Relaxed structures from a DFT study of the aqueous oxidation of the Si-H bond of SiH2(SiH3)-H (a cluster model of silicon) by H2O2; 3 further explicit waters, one-step oxidation

They can include metastable forms and fragments. Learned potentials proposed many of the starting structures.

The reactants' complex (14 H, 5 O and 2 Si atoms, singlet), relaxed in B3LYP-D4 in a continuum of water:
21
pbc="F F F"
Si -1.157 -1.713 -0.586
Si -2.267 -1.371 1.455
H -3.511 -0.585 1.24
O -0.649 1.895 1.052
O 0.044 3 0.431
O 2.335 -0.074 -1.086
O 1.479 0.313 1.529
O 0.625 1.938 -1.979
H -1.947 -2.644 -1.435
H -0.987 -0.437 -1.323
H 0.183 -2.313 -0.358
H -2.639 -2.682 2.052
H -1.406 -0.644 2.422
H 0.1 1.283 1.295
H 0.224 2.653 -0.488
H 3.279 0.083 -1.252
H 2.162 -0.964 -1.432
H 1.246 -0.544 1.918
H 1.819 0.104 0.628
H -0.16 1.504 -2.348
H 1.227 1.198 -1.734

The products' complex (14 H, 5 O and 2 Si atoms, singlet), relaxed in B3LYP-D4 in a continuum of water:
21
pbc="F F F"
Si -0.013 -2.216 -0.804
Si 1.169 -0.531 -1.946
H 1.503 1.467 0.237
O 0.85 0.982 -1.334
O 1.743 1.705 1.165
O 0.127 0.052 2.627
O -1.706 1.561 -0.999
O -2.271 0.313 1.339
H 0.385 -2.273 0.628
H -1.478 -1.972 -0.873
H 0.272 -3.539 -1.424
H 2.632 -0.729 -1.8
H 0.834 -0.59 -3.396
H -0.114 1.243 -1.228
H 2.693 1.528 1.235
H 0.76 0.62 2.118
H 0.446 -0.853 2.493
H -1.878 2.506 -0.868
H -1.946 1.127 -0.137
H -2.598 -0.581 1.152
H -1.41 0.179 1.813
